Relaxed surfaces of NiZnP2S6 (P2/m)

Miller indices refer to the conventional cell with roughly a = 5.9 Å, b = 10.2 Å, c = 6.7 Å, beta = 107.1°. A slab's termination, or an adsorbate's site, needn't be the most stable one. Unless it was free, the lattice is the bulk crystal's, which may come from another functional.

A (001) slab (8 Ni, 16 P, 48 S and 8 Zn atoms), relaxed in r2SCAN+rVV10:
80
Lattice="11.7453 0 0 5.8726 10.1764 0 0 0 23.5988" pbc="T T F"
S 0.003 0 6.965
S 5.876 0 6.965
S 2.961 1.729 7.021
S 8.833 1.729 7.021
S 5.834 3.398 7.019
S 11.706 3.398 7.019
S 5.834 6.779 7.019
S 11.706 6.779 7.019
S 8.833 8.448 7.021
S 14.706 8.448 7.021
S 2.971 5.088 7.072
S 8.844 5.088 7.072
P 3.925 0 7.493
P 9.798 0 7.493
P 6.846 5.088 7.508
P 12.719 5.088 7.508
Zn 6.853 1.705 8.576
Zn 12.725 1.705 8.576
Ni 3.917 3.397 8.586
Ni 9.789 3.397 8.586
Ni 3.917 6.78 8.586
Ni 9.789 6.78 8.586
Zn 6.853 8.471 8.576
Zn 12.725 8.471 8.576
P 3.915 0 9.677
P 9.788 0 9.677
P 6.866 5.088 9.677
P 12.739 5.088 9.677
S 4.879 1.73 10.144
S 10.752 1.73 10.144
S 4.864 5.088 10.106
S 10.737 5.088 10.106
S 4.879 8.446 10.144
S 10.752 8.446 10.144
S 1.957 0 10.188
S 7.829 0 10.188
S 2.003 3.392 10.152
S 7.876 3.392 10.152
S 7.876 6.785 10.152
S 13.748 6.785 10.152
S 3.927 0 13.411
S 9.799 0 13.411
S 3.88 3.392 13.447
S 9.753 3.392 13.447
S 9.753 6.785 13.447
S 15.625 6.785 13.447
S 1.004 1.73 13.455
S 6.876 1.73 13.455
S 6.892 5.088 13.493
S 12.764 5.088 13.493
S 6.876 8.446 13.455
S 12.749 8.446 13.455
P 1.968 0 13.922
P 7.841 0 13.922
P 4.89 5.088 13.921
P 10.762 5.088 13.921
Zn 4.903 1.705 15.023
Zn 10.776 1.705 15.023
Ni 1.966 3.397 15.013
Ni 7.839 3.397 15.013
Ni 7.839 6.78 15.013
Ni 13.712 6.78 15.013
Zn 4.903 8.471 15.023
Zn 10.776 8.471 15.023
P 1.958 0 16.106
P 7.831 0 16.106
P 4.909 5.088 16.091
P 10.782 5.088 16.091
S 8.784 5.088 16.527
S 14.657 5.088 16.527
S 0.007 0 16.634
S 5.88 0 16.634
S 2.922 1.729 16.578
S 8.795 1.729 16.578
S 5.922 3.398 16.58
S 11.795 3.398 16.58
S 5.922 6.779 16.58
S 11.795 6.779 16.58
S 8.795 8.448 16.578
S 14.668 8.448 16.578
